Relaxed structures from a DFT study of a Si dangling bond (backed by two Si and one O) near the interface of HfO2 on Si(001)

They can include metastable forms and reference structures, such as a clean host or a free molecule. Learned potentials proposed many of the starting structures, and made any amorphous part.

A reaction's end (H6Hf39NO90Si104, net moment 1 μB), relaxed in HSE06:
240
Lattice="10.8885 0 0 0 10.8885 0 -0.3885 -0.5417 31.6355" pbc="T T T"
O 6.562 9.634 0.054
O 1.436 9.37 0.222
O 1.245 4.198 0.313
Si 7.69 8.425 0.434
Si 0.225 10.484 0.434
Si 2.437 3.095 0.577
Si 5.519 10.828 0.567
Si 0.011 5.212 0.676
Si 7.513 3.211 0.804
Si 5.884 4.984 0.759
Si 2.441 8.332 0.961
Si 1.271 1.342 1.716
Si 9.394 9.494 1.743
Si 6.74 6.823 1.929
Si 6.653 1.4 1.999
Si 4.026 4.11 1.963
Si 9.357 4.069 1.989
Si 4.044 9.619 2
Si 1.161 6.754 2.055
Si 8.111 -0.001 3.198
Si 10.772 2.627 3.195
Si 2.585 0.078 3.252
Si 2.643 5.449 3.322
Si 8.088 5.508 3.345
Si 5.347 8.149 3.296
Si 10.663 8.18 3.275
Si 5.264 2.7 3.365
Si 9.425 1.33 4.617
Si 1.239 4.031 4.58
Si 6.672 4.105 4.637
Si 6.732 9.538 4.59
Si 1.203 9.553 4.579
Si 3.915 1.359 4.704
Si 3.959 6.827 4.673
Si 9.414 6.83 4.72
Si 8.046 2.709 5.949
Si 5.334 -0.023 5.959
Si 10.753 -0.014 5.989
Si 2.562 2.725 6.018
Si 5.31 5.447 6.008
Si 10.798 5.415 5.965
Si 2.561 8.186 5.961
Si 8.03 8.191 6.01
Si 6.678 1.35 7.326
Si 1.207 1.352 7.348
Si 9.408 4.069 7.305
Si 1.239 6.791 7.342
Si 6.67 6.82 7.345
Si 3.951 9.518 7.31
Si 3.94 4.084 7.364
Si 9.393 9.528 7.368
Si 8.051 5.442 8.641
Si 2.59 -0.013 8.65
Si 8.018 -0.006 8.707
Si 5.309 2.699 8.685
Si 10.739 2.717 8.681
Si 2.587 5.441 8.719
Si 10.745 8.139 8.691
Si 5.283 8.153 8.679
Si 3.918 1.333 10.031
Si 9.386 1.368 10.042
Si 6.69 4.097 9.994
Si 9.386 6.767 10.048
Si 1.244 9.513 10.011
Si 6.626 9.51 10.047
Si 1.206 4.062 10.059
Si 3.96 6.795 10.068
Si -0.11 0 11.341
Si 5.246 -0.025 11.394
Si 2.564 2.682 11.398
Si 8.037 2.762 11.357
Si 5.328 5.404 11.382
Si 10.746 5.42 11.419
Si 7.966 8.095 11.362
Si 2.582 8.16 11.381
Si 6.594 1.442 12.63
Si 9.372 9.501 12.581
Si 3.96 4.034 12.721
Si 1.267 6.772 12.737
Si 1.212 1.329 12.792
Si 9.385 4.067 12.799
Si 6.644 6.734 12.805
Si 3.898 9.495 12.798
Si 7.997 0.047 13.782
Si 10.7 8.151 13.933
Si 5.278 2.697 14.123
Si 2.668 5.407 14.08
Si 5.23 8.08 14.128
Si 2.55 -0.025 14.185
Si -0.11 2.726 14.158
Si 8.007 5.373 14.193
Si 6.684 9.601 15.128
Si 9.243 1.319 15.274
Si 9.479 6.775 15.382
Si 1.121 9.418 15.406
Si 1.327 4.095 15.501
Si 3.969 1.307 15.555
Si 6.601 4.022 15.589
Si 3.934 6.714 15.62
Si 8.115 8.345 16.393
Si 10.322 10.595 16.518
Si 1.988 7.612 16.616
Si 5.557 -0.015 16.726
Si 7.682 2.283 16.748
Si 0.342 5.871 16.673
Si 2.922 2.968 16.877
Si 5.15 5.196 17.082
O 9.173 9.488 17.182
O 6.641 1.102 17.308
O 6.994 7.662 17.316
O 4.041 4.013 17.586
H 8.382 2.82 17.942
O 10.581 0.42 17.992
H 2.174 8.042 18.02
O 5.005 9.898 17.959
O -0.039 5.419 18.184
O 2.368 2.333 18.292
O 5.745 5.756 18.513
Hf 5.968 7.996 18.993
Hf 9.208 10.224 19.261
Hf 0.974 1.384 19.41
O 7.696 8.98 19.409
O 1.657 10.29 19.518
O 3.895 7.886 19.556
Hf 3.662 9.988 19.675
O 10.56 2.831 19.767
O 8.558 6.152 19.84
O 8.059 0.874 19.877
O 4.293 1.054 19.949
Hf 10.089 4.852 19.905
O 5.935 3.002 20.027
Hf 3.902 3.164 20.134
O 10.089 8.745 20.27
Hf 6.798 4.959 20.409
O 2.449 4.555 20.455
O 8.471 3.767 20.588
O 5.455 9.731 20.619
O 10.468 0.373 20.749
O 6.495 7.13 20.728
Hf 6.217 0.903 20.759
O 2.052 1.965 21.036
O 4.782 5.058 21.014
Hf 3.306 6.606 21.09
Hf 8.363 7.842 21.144
Hf 9.183 2.014 21.325
Hf 0.824 9.565 21.432
O 0.3 5.257 21.504
O 1.477 7.63 21.548
O 2.908 10.072 21.611
O 7.576 9.879 21.897
O 7.3 1.938 22.166
O 4.002 2.884 22.195
Hf 1.622 3.784 22.229
O 4.375 7.653 22.302
O 9.09 6.332 22.407
O -0.26 2.797 22.538
O 6.861 4.928 22.469
O 5.231 0.483 22.636
Hf 3.191 0.879 22.683
Hf 5.666 9.085 22.716
O 10.123 8.708 22.806
O 3 5.416 22.89
Hf 0.109 6.744 22.957
Hf 4.981 4.51 23.175
O 7.377 7.948 23.249
O 1.015 -0.308 23.266
O 9.182 0.747 23.409
O 2.003 2.226 23.638
Hf 8.582 9.733 23.696
O 0.818 5.022 24.019
Hf 7.783 5.995 23.996
Hf 0.178 1.451 24.053
Hf 6.766 1.483 24.07
O 1.589 7.699 24.313
O 3.289 -0.268 24.449
O 5.929 3.223 24.38
O 6.626 10.354 24.437
O 5.69 5.967 24.497
O 4.957 8.553 24.734
O 9.888 6.628 24.82
Hf 2.571 5.953 24.87
O 3.625 4.217 25.043
O 8.495 4.394 25.199
Hf 1.632 9.572 25.177
O 0.198 2.827 25.515
O 5.114 1.327 25.606
Hf 10.455 4.768 25.726
O 8.817 9.587 25.695
O 0.719 0.385 25.775
O 7.951 1.504 25.771
Hf 4.802 10.254 25.83
O 7.609 6.998 25.862
Hf 5.636 7.224 26.094
Hf 4.359 2.995 26.364
O 3.602 6.788 26.439
O 1.369 5.564 26.484
Hf 9.384 7.753 26.539
O 0.331 8.68 26.69
O 3.056 9.435 26.708
Hf 7.763 3.279 26.857
O 5.903 4.184 26.902
O 6.163 9.159 27.056
Hf 7.998 -0.13 27.298
Hf 0.46 1.812 27.325
O 2.496 2.66 27.321
O 9.743 3.376 27.346
O 9.903 5.979 27.501
O 9.816 0.469 27.859
O 4.481 0.292 27.953
O 7.126 1.707 28.049
Hf 2.226 6.595 27.982
O 6.002 6.745 28.159
O 8.897 8.878 28.199
O 1.42 0.181 28.522
Hf 3.067 9.892 28.641
O 7.792 4.351 28.741
O 3.616 5.281 28.653
Hf -0.102 9.686 28.671
O 4.71 2.947 28.778
Hf 5.806 4.875 28.895
O 1.638 8.383 28.925
Hf 10.057 4.615 29.017
O 6.944 -0.456 29.147
O 0.516 2.973 29.053
Hf 2.493 3.577 29.142
O 1.19 5.359 29.221
Hf 6.348 8.495 29.208
Hf 5.627 1.153 29.282
O 4.371 8.581 29.463
O 7.478 7.412 30.525
O 10.292 10.165 30.531
H 2.175 6.393 30.646
H 3.409 7.555 30.558
O 4.682 0.197 30.844
O 2.753 2.441 30.75
O 5.307 4.895 30.834
O 9.807 5.104 30.924
H 7.335 2.29 30.973
N 2.883 6.907 31.187
H 3.571 6.217 31.496

A reaction's end (H6Hf39NO90Si104, net moment 1 μB), relaxed in HSE06:
240
Lattice="10.8885 0 0 0 10.8885 0 -0.3885 -0.5417 31.6355" pbc="T T T"
O 6.568 9.606 0.034
O 1.384 9.343 0.145
O 1.169 4.067 0.282
Si 7.69 8.397 0.415
Si 0.2 10.453 0.399
Si 5.501 10.785 0.536
Si 2.39 3.006 0.562
Si 2.468 8.223 0.628
Si 6.023 4.903 0.739
Si 0.006 5.155 0.657
H 3.64 5.265 0.708
Si 7.603 3.118 0.789
Si 1.25 1.271 1.718
Si 9.389 9.459 1.724
Si 3.966 4.186 1.821
Si 1.22 6.73 1.923
Si 6.748 6.787 1.913
Si 3.977 9.523 1.868
Si 6.654 1.351 1.966
Si 9.378 4.028 2.006
Si 2.598 0.001 3.194
Si 8.102 -0.045 3.179
Si 10.781 2.581 3.197
Si 5.306 8.118 3.223
Si 10.708 8.125 3.19
Si 5.283 2.685 3.307
Si 2.611 5.424 3.295
Si 8.099 5.479 3.329
Si 1.204 9.508 4.531
Si 6.703 9.493 4.538
Si 3.914 1.331 4.626
Si 9.412 1.292 4.595
Si 1.235 4.002 4.566
Si 6.666 4.085 4.602
Si 3.945 6.797 4.629
Si 9.444 6.809 4.666
Si 5.328 -0.045 5.913
Si 8.033 2.682 5.921
Si 10.793 5.388 5.946
Si 2.555 8.156 5.931
Si 10.754 -0.057 5.952
Si 2.571 2.687 5.977
Si 5.3 5.423 5.972
Si 8.031 8.159 5.956
Si 1.207 1.32 7.307
Si 6.668 1.322 7.294
Si 9.396 4.045 7.278
Si 3.938 4.052 7.329
Si 1.237 6.765 7.318
Si 6.671 6.793 7.301
Si 3.944 9.498 7.273
Si 9.385 9.496 7.33
Si 2.586 -0.036 8.628
Si 10.74 2.691 8.65
Si 8.04 5.417 8.621
Si 5.285 8.133 8.644
Si 8.016 -0.033 8.679
Si 5.305 2.676 8.665
Si 2.585 5.411 8.696
Si 10.738 8.116 8.669
Si 3.912 1.314 10.012
Si 9.385 1.346 10.015
Si 1.201 4.037 10.036
Si 6.682 4.074 9.979
Si 9.376 6.746 10.026
Si 3.96 6.775 10.038
Si 1.236 9.493 9.989
Si 6.623 9.487 10.022
Si -0.113 -0.017 11.333
Si 8.037 2.742 11.344
Si 5.245 -0.045 11.381
Si 2.559 2.665 11.39
Si 5.323 5.389 11.374
Si 10.738 5.399 11.404
Si 2.581 8.143 11.364
Si 7.961 8.078 11.355
Si 6.595 1.422 12.62
Si 9.366 9.486 12.575
Si 3.948 4.025 12.714
Si 1.255 6.763 12.719
Si 1.206 1.315 12.787
Si 9.378 4.051 12.791
Si 6.638 6.721 12.8
Si 3.894 9.479 12.785
Si 7.995 0.032 13.795
Si 10.696 8.139 13.945
Si 5.279 2.689 14.12
Si 2.652 5.402 14.081
Si 5.227 8.072 14.13
Si 2.549 -0.04 14.184
Si -0.117 2.715 14.159
Si 8.004 5.361 14.196
Si 6.682 9.587 15.14
Si 9.244 1.308 15.283
Si 9.471 6.764 15.398
Si 1.121 9.409 15.415
Si 3.964 1.302 15.547
Si 1.313 4.088 15.501
Si 6.596 4.018 15.592
Si 3.926 6.71 15.617
Si 8.11 8.338 16.422
Si 10.324 10.589 16.545
Si 1.986 7.603 16.632
Si 5.546 -0.019 16.732
Si 0.334 5.859 16.703
Si 7.681 2.281 16.758
Si 2.908 2.959 16.873
Si 5.139 5.197 17.089
O 9.177 9.477 17.188
O 6.635 1.101 17.296
O 6.976 7.661 17.324
O 4.023 4.016 17.543
H 8.38 2.818 17.949
O 10.579 0.417 18.005
H 2.184 8.031 18.033
O 4.989 9.902 17.951
O -0.036 5.418 18.211
O 2.332 2.32 18.26
O 5.721 5.756 18.514
Hf 5.958 8.005 19.023
Hf 9.213 10.228 19.291
Hf 0.98 1.402 19.443
O 7.702 8.983 19.407
O 1.654 10.299 19.526
O 3.888 7.895 19.573
Hf 3.658 10.002 19.696
O 10.554 2.84 19.766
O 8.069 0.888 19.87
O 4.306 1.068 19.938
O 8.569 6.154 19.86
O 5.945 3.018 20.039
Hf 10.101 4.86 19.958
Hf 3.919 3.179 20.22
O 10.088 8.751 20.308
Hf 6.806 4.961 20.446
O 2.459 4.573 20.497
O 8.486 3.782 20.635
O 5.468 9.73 20.608
O 6.5 7.127 20.726
O 10.472 0.383 20.758
Hf 6.227 0.894 20.758
O 2.071 1.988 21.049
O 4.789 5.065 21.053
Hf 3.31 6.62 21.142
Hf 8.36 7.846 21.167
Hf 9.192 2.014 21.354
O 0.318 5.284 21.547
Hf 0.832 9.581 21.46
O 1.492 7.652 21.583
O 2.922 10.08 21.617
O 7.581 9.903 21.894
O 7.298 1.938 22.157
O 4.016 2.898 22.248
Hf 1.642 3.827 22.294
O 4.403 7.674 22.314
O 9.114 6.37 22.433
O -0.245 2.83 22.536
O 6.87 4.979 22.488
O 5.223 0.488 22.623
Hf 3.175 0.883 22.719
Hf 5.669 9.116 22.747
O 10.162 8.75 22.859
O 3.013 5.451 22.956
Hf 0.138 6.769 23.011
O 1.05 -0.246 23.247
Hf 4.993 4.551 23.231
O 7.386 7.976 23.247
O 9.206 0.767 23.378
O 2.01 2.26 23.663
Hf 8.59 9.762 23.706
Hf 7.8 6.023 24.028
Hf 0.179 1.49 24.064
Hf 6.738 1.509 24.058
O 0.841 5.054 24.075
O 3.285 -0.255 24.449
O 6.018 3.281 24.369
O 1.612 7.716 24.354
O 6.61 10.37 24.436
O 5.689 6.003 24.529
O 9.899 6.657 24.847
O 4.937 8.572 24.751
Hf 2.588 5.989 25.009
O 3.644 4.236 25.117
O 8.523 4.432 25.203
Hf 1.613 9.587 25.204
O 5.071 1.376 25.55
O 0.208 2.864 25.52
O 7.951 1.512 25.73
O 8.793 9.599 25.692
O 0.696 0.412 25.761
Hf 10.487 4.808 25.778
Hf 4.793 10.29 25.831
O 7.603 7.029 25.869
Hf 5.624 7.257 26.127
Hf 4.314 2.978 26.452
O 1.376 5.642 26.584
O 3.616 6.818 26.576
Hf 9.376 7.764 26.565
O 0.274 8.762 26.678
O 3.042 9.482 26.692
Hf 7.749 3.287 26.806
O 5.889 4.172 26.898
O 6.187 9.192 27.041
Hf 7.975 -0.121 27.274
Hf 0.423 1.819 27.329
O 9.729 3.372 27.33
O 2.445 2.661 27.356
O 9.856 5.984 27.525
O 9.786 0.478 27.841
O 4.474 0.331 27.905
O 7.092 1.709 27.993
O 6.03 6.741 28.171
O 8.856 8.884 28.214
Hf 2.281 6.576 28.256
O 1.396 0.217 28.51
Hf 3.054 9.921 28.626
O 7.79 4.317 28.715
O 3.635 5.179 28.724
Hf -0.118 9.721 28.666
O 4.699 2.913 28.76
Hf 5.814 4.857 28.875
O 1.607 8.47 28.891
Hf 10.001 4.575 29.021
O 6.959 -0.43 29.146
O 0.444 2.903 29.09
Hf 2.419 3.528 29.191
O 1.119 5.252 29.183
Hf 6.416 8.508 29.181
Hf 5.624 1.147 29.263
O 4.443 8.664 29.354
O 7.512 7.393 30.517
H 3.631 7.549 30.545
O 10.233 10.212 30.524
O 2.712 2.321 30.746
O 4.684 0.188 30.831
O 5.47 4.776 30.824
O 9.752 5.047 30.937
N 2.859 6.956 30.866
H 7.46 2.208 30.971
H 3.269 6.064 31.13
